Relaxed structures from a DFT study of a vacancy of O at the 180° domain wall on (010) in polar orthorhombic (Pca21) HfO2

They can include metastable forms and reference structures, such as a clean host or a free molecule. Learned potentials proposed many of the starting structures, and made any amorphous part.

The defect with the wall at one place (Hf56O111, charge +1, net moment 1 μB), relaxed in r2SCAN+rVV10:
167
Lattice="5.0433 5.2312 0 -5.0433 5.2312 0 0.0001 0.0002 35.0619" pbc="T T T"
O -1.231 1.371 0.227
O -3.753 6.482 0.228
O 1.29 6.482 0.228
O -1.231 6.602 0.227
Hf 0.067 2.8 1.143
Hf -2.455 5.056 1.144
Hf 2.589 5.056 1.144
Hf 0.067 8.031 1.143
O -3.107 3.29 2.111
O 1.936 3.29 2.111
O -0.584 4.569 2.111
O -0.584 9.801 2.11
O -0.571 1.958 2.886
O -3.091 5.903 2.886
O 1.952 5.904 2.886
O -0.571 7.189 2.885
Hf 0.087 0.185 3.824
Hf 0.088 5.416 3.825
Hf -2.434 7.679 3.825
Hf 2.609 7.679 3.826
O -1.184 3.863 4.797
O -3.705 4.004 4.795
O 1.338 4.004 4.796
O -1.184 9.095 4.794
O -1.172 1.243 5.217
O -1.172 6.473 5.217
O -3.694 6.624 5.216
O 1.348 6.626 5.216
Hf 0.082 2.797 6.145
Hf -2.443 5.072 6.147
Hf 2.602 5.072 6.149
Hf 0.079 8.03 6.147
O 1.918 3.316 7.146
O -0.604 9.789 7.146
O -3.134 3.322 7.153
O -0.612 4.55 7.152
O -0.586 1.952 7.884
O -3.111 5.924 7.885
O 1.927 5.929 7.878
O -0.595 7.182 7.881
Hf 0.095 0.181 8.83
Hf 0.085 5.42 8.823
Hf -2.435 7.688 8.831
Hf 2.619 7.692 8.826
O -1.191 3.867 9.838
O -3.696 4.021 9.843
O 1.333 4.018 9.803
O -1.18 9.089 9.81
O -1.159 1.237 10.217
O -1.161 6.469 10.233
O -3.68 6.63 10.244
O 1.364 6.644 10.226
Hf 2.598 5.086 11.143
Hf 0.088 8.023 11.147
Hf 0.086 2.8 11.154
Hf -2.43 5.085 11.186
O 1.922 3.324 12.133
O -3.156 3.358 12.226
O -0.61 4.544 12.197
O -0.63 9.766 12.158
O -0.601 1.919 12.865
O 1.947 5.925 12.892
O -0.562 7.166 12.884
O -3.106 5.963 12.959
Hf 0.112 0.14 13.796
Hf -2.373 7.748 13.801
Hf 2.661 7.688 13.844
Hf 0.109 5.409 13.867
O 1.397 3.991 14.823
O -1.109 9.071 14.826
O -1.113 3.804 14.854
O -3.647 4.13 14.909
O -1.243 6.457 15.228
O 1.397 6.65 15.23
O -0.999 1.2 15.257
Hf 0.147 2.78 16.24
Hf 2.675 5.06 16.208
Hf 0.122 8.027 16.223
Hf -2.318 4.986 16.276
O 1.987 3.265 17.13
O -3.086 3.27 17.209
O -0.525 4.497 17.194
O -0.593 9.736 17.211
O -3.174 5.959 17.802
O -0.59 1.909 17.907
O 1.954 5.891 17.902
O -0.585 7.103 17.88
Hf 0.104 0.157 18.909
Hf 0.137 5.392 18.934
Hf -2.396 7.668 18.894
Hf 2.641 7.651 18.924
O -1.13 3.829 19.837
O -3.652 3.998 19.834
O 1.398 3.98 19.83
O -1.133 9.053 19.844
O -1.151 6.452 20.245
O -3.661 6.599 20.227
O -1.147 1.214 20.268
O 1.371 6.591 20.263
Hf 0.127 2.771 21.235
Hf -2.398 5.042 21.237
Hf 2.646 5.033 21.247
Hf 0.121 8.012 21.242
O -3.062 3.267 22.165
O 1.98 3.262 22.168
O -0.535 4.551 22.162
O -0.541 9.781 22.173
O -0.566 1.934 22.94
O -3.092 5.89 22.934
O 1.958 5.887 22.943
O -0.569 7.16 22.936
Hf 0.083 0.17 23.924
Hf 0.084 5.398 23.92
Hf -2.438 7.654 23.924
Hf 2.606 7.656 23.921
O 1.302 3.85 24.825
O -1.22 3.975 24.822
O 3.823 3.975 24.824
O 1.303 9.082 24.824
O -1.192 1.242 25.281
O -1.192 6.471 25.279
O -3.713 6.585 25.28
O 1.329 6.586 25.279
Hf 0.032 2.788 26.222
Hf -2.488 5.04 26.223
Hf 2.554 5.041 26.223
Hf 0.032 8.02 26.221
O -1.843 3.27 27.161
O -4.366 4.561 27.16
O 0.677 4.562 27.161
O -1.844 8.501 27.161
O 0.675 1.94 27.939
O -1.848 5.894 27.939
O 3.195 5.894 27.939
O 0.675 7.171 27.939
Hf 0.015 0.17 28.904
Hf 0.015 5.402 28.904
Hf -2.507 7.666 28.905
Hf 2.537 7.666 28.905
O 1.275 3.852 29.841
O -1.247 3.987 29.841
O 3.796 3.987 29.841
O 1.275 9.084 29.841
O -1.243 1.37 30.272
O -3.765 6.47 30.272
O 1.278 6.47 30.273
O -1.243 6.601 30.272
Hf 0.011 2.79 31.221
Hf -2.51 5.052 31.222
Hf 2.533 5.052 31.222
Hf 0.011 8.022 31.221
O -1.855 3.28 32.174
O -4.378 4.564 32.174
O 0.666 4.564 32.174
O -1.855 8.512 32.174
O 0.672 1.951 32.952
O -1.851 5.896 32.953
O 3.193 5.896 32.953
O 0.672 7.183 32.953
Hf 0.023 0.182 33.903
Hf 0.023 5.413 33.903
Hf -2.499 7.668 33.905
Hf 2.544 7.668 33.905
O -1.203 3.868 34.834
O -3.724 3.985 34.833
O 1.319 3.984 34.833
O -1.204 9.1 34.834
